Relaxed structures from a DFT study of the reaction O-MoCl4* + SiH4 → O-MoHCl3* + SiH3Cl (ligand swap with a co-reactant; following O-H* + MoCl5 → O-MoCl4* + HCl; the grafted Mo is bonded to one O of the surface) on α-cristobalite SiO2(101) with 4.9 single silanols per nm²

They can include metastable forms and reference structures, such as a clean host or a free molecule. Learned potentials proposed many of the starting structures, and made any amorphous part.

A slab (Cl4H19MoO64Si33, net moment 1 μB), relaxed in r2SCAN+rVV10 with the first 40 atoms held:
121
Lattice="12.8567 0 0 -2.0524 12.6918 0 0 0 27.5" pbc="T T F"
H 7.08 2.814 6
H 3.353 5.987 6
H -0.375 9.16 6
H 8.755 12.333 6
H 1.73 0.184 6.474
H 10.859 3.357 6.474
H 7.132 6.53 6.474
H 3.405 9.703 6.474
O 5.86 1.102 7.332
O 2.133 4.275 7.332
O 11.262 7.448 7.332
O 7.535 10.621 7.332
Si 6.589 2.542 7.355
Si 2.862 5.715 7.355
Si -0.866 8.888 7.355
Si 8.264 12.061 7.355
Si 2.254 0.294 7.843
O 9.266 0.518 7.774
Si 11.383 3.467 7.843
O 5.539 3.691 7.774
Si 7.656 6.64 7.843
O 1.812 6.864 7.774
Si 3.929 9.813 7.843
O 10.942 10.037 7.774
O 0 2.816 7.898
O 9.129 5.989 7.898
O 5.402 9.162 7.898
O 1.675 12.335 7.898
Si 5.232 0.017 8.345
O 2.383 1.84 8.29
Si 1.505 3.19 8.345
O 11.512 5.013 8.29
Si 10.634 6.363 8.345
O 7.785 8.186 8.29
Si 6.907 9.536 8.345
O 4.058 11.358 8.29
O 7.806 2.577 8.414
O 4.078 5.75 8.414
O 0.351 8.923 8.414
O 9.48 12.096 8.414
Si 1.648 8.063 8.848
Si 10.775 11.24 8.843
Si 9.107 1.718 8.854
O 10.408 2.675 8.863
Si 5.378 4.893 8.856
O 6.68 5.847 8.864
O 2.948 9.023 8.868
O -0.769 12.184 8.867
O 5.258 0.644 9.838
O 1.536 3.832 9.821
O 10.65 7.007 9.824
O 6.952 10.159 9.829
O 8.938 1.133 10.35
O 1.434 7.486 10.342
O 10.533 10.669 10.331
O 5.184 4.331 10.358
O 0.149 2.117 11.238
Si 4.65 0.403 11.309
Si 0.896 3.553 11.271
O 9.267 5.321 11.272
Si 10.024 6.75 11.29
O 5.501 8.503 11.268
Si 6.318 9.903 11.285
O 1.812 11.663 11.27
O -0.141 4.733 11.632
O 5.306 11.117 11.613
O 3.62 1.576 11.696
O 9.001 7.941 11.657
Si 11.065 10.842 11.843
Si 9.45 1.338 11.876
Si 5.707 4.518 11.884
Si 1.964 7.619 11.863
O -0.314 10.167 11.937
O 3.444 7.021 12.019
O 10.925 0.715 12.092
O 7.177 3.885 12.06
Si 1.207 10.535 12.226
O 9.566 2.899 12.253
O 5.819 6.074 12.299
O 2.076 9.197 12.274
O -1.597 12.39 12.258
O 5.811 0.375 12.428
Si 12.47 1.08 12.37
O 2.074 3.587 12.375
Si 8.712 4.266 12.379
O 11.22 6.774 12.377
Si 4.968 7.441 12.375
O 7.474 9.904 12.408
O 8.406 0.559 12.835
Si 3.39 2.753 12.798
O 4.681 3.721 12.848
Si -0.356 5.874 12.766
O 0.946 6.839 12.837
Si 8.805 9.07 12.812
O 10.074 10.075 12.841
Si 5.107 12.226 12.772
O -0.183 1.753 13.836
O 1.291 11.213 13.765
O 8.821 4.899 13.864
O 5.162 8.042 13.866
H 4.973 8.97 14.049
O 4.92 11.385 14.146
H 0.691 1.665 14.238
O 3.003 2.138 14.245
H 9.7 5.064 14.224
O -0.714 5.189 14.193
O 8.692 8.438 14.289
H -0.356 4.315 14.378
H 7.953 7.852 14.475
H 3.652 1.693 14.806
H 4.519 11.807 14.916
Mo 1.17 11.045 15.526
Cl -0.332 9.327 15.592
Cl 4.735 0.075 16.129
Cl 2.741 9.608 16.312
Cl -0.451 12.395 16.374
H 0.846 10.604 18.612
H 0.355 8.254 18.859
H -1.443 9.889 18.882
Si -0.044 9.616 19.278
H 0.108 9.761 20.744

A slab (Cl4H19MoO64Si33, net moment 1 μB), relaxed in r2SCAN+rVV10 with the first 40 atoms held:
121
Lattice="12.8567 0 0 -2.0524 12.6918 0 0 0 27.5" pbc="T T F"
H 7.08 2.814 6
H 3.353 5.987 6
H -0.375 9.16 6
H 8.755 12.333 6
H 1.73 0.184 6.474
H 10.859 3.357 6.474
H 7.132 6.53 6.474
H 3.405 9.703 6.474
O 5.86 1.102 7.332
O 2.133 4.275 7.332
O 11.262 7.448 7.332
O 7.535 10.621 7.332
Si 6.589 2.542 7.355
Si 2.862 5.715 7.355
Si -0.866 8.888 7.355
Si 8.264 12.061 7.355
Si 2.254 0.294 7.843
O 9.266 0.518 7.774
Si 11.383 3.467 7.843
O 5.539 3.691 7.774
Si 7.656 6.64 7.843
O 1.812 6.864 7.774
Si 3.929 9.813 7.843
O 10.942 10.037 7.774
O 0 2.816 7.898
O 9.129 5.989 7.898
O 5.402 9.162 7.898
O 1.675 12.335 7.898
Si 5.232 0.017 8.345
O 2.383 1.84 8.29
Si 1.505 3.19 8.345
O 11.512 5.013 8.29
Si 10.634 6.363 8.345
O 7.785 8.186 8.29
Si 6.907 9.536 8.345
O 4.058 11.358 8.29
O 7.806 2.577 8.414
O 4.078 5.75 8.414
O 0.351 8.923 8.414
O 9.48 12.096 8.414
Si 1.649 8.063 8.849
Si 10.774 11.24 8.843
Si 9.107 1.718 8.853
O 10.408 2.675 8.863
Si 5.378 4.893 8.855
O 6.68 5.848 8.863
O 2.948 9.025 8.867
O -0.769 12.184 8.867
O 5.257 0.636 9.842
O 1.539 3.831 9.822
O 10.649 7.008 9.824
O 6.953 10.166 9.825
O 8.931 1.132 10.346
O 1.447 7.48 10.342
O 10.527 10.67 10.331
O 5.188 4.326 10.355
O 0.158 2.121 11.246
Si 4.656 0.412 11.318
Si 0.906 3.557 11.278
O 9.275 5.326 11.282
Si 10.029 6.757 11.293
O 5.5 8.517 11.265
Si 6.319 9.915 11.281
O 1.807 11.679 11.305
O -0.132 4.738 11.636
O 5.31 11.133 11.608
O 3.635 1.596 11.697
O 9.006 7.946 11.664
Si 11.068 10.84 11.84
Si 9.457 1.337 11.867
Si 5.721 4.522 11.875
Si 1.976 7.622 11.864
O -0.315 10.16 11.919
O 7.187 3.88 12.049
O 3.457 7.029 12.034
O 10.931 0.706 12.064
O 9.58 2.899 12.24
Si 1.201 10.532 12.234
O 5.842 6.082 12.273
O 2.084 9.203 12.261
O -1.59 12.388 12.258
O 5.82 0.387 12.436
Si 12.471 1.075 12.365
O 2.085 3.596 12.381
Si 8.721 4.261 12.377
O 11.23 6.782 12.376
Si 4.986 7.444 12.37
O 7.479 9.919 12.399
O 8.418 0.566 12.837
Si 3.405 2.769 12.803
O 4.692 3.743 12.85
Si -0.347 5.882 12.767
O 0.955 6.846 12.839
Si 8.803 9.081 12.812
O 10.081 10.074 12.846
Si 5.117 12.235 12.774
O -0.205 1.747 13.834
O 1.246 11.158 13.795
O 8.82 4.876 13.87
O 5.215 8.034 13.863
H 4.96 8.942 14.068
O 4.941 11.392 14.146
H 9.696 5.069 14.225
O -0.704 5.2 14.196
H 0.626 1.574 14.295
O 3.038 2.158 14.255
O 8.664 8.457 14.292
H -0.339 4.329 14.382
H 7.859 7.97 14.491
H 3.684 1.69 14.797
H 4.503 11.783 14.911
Mo 1.134 10.994 15.559
Cl -0.384 9.288 15.723
Cl 2.805 9.469 15.986
Cl -0.557 12.457 16.126
Cl 2.653 12.684 16.202
H 1.137 10.91 17.718
H 0.909 8.75 18.751
H -0.939 10.372 18.813
Si 0.519 10.166 18.872
H 1.119 10.802 20.066
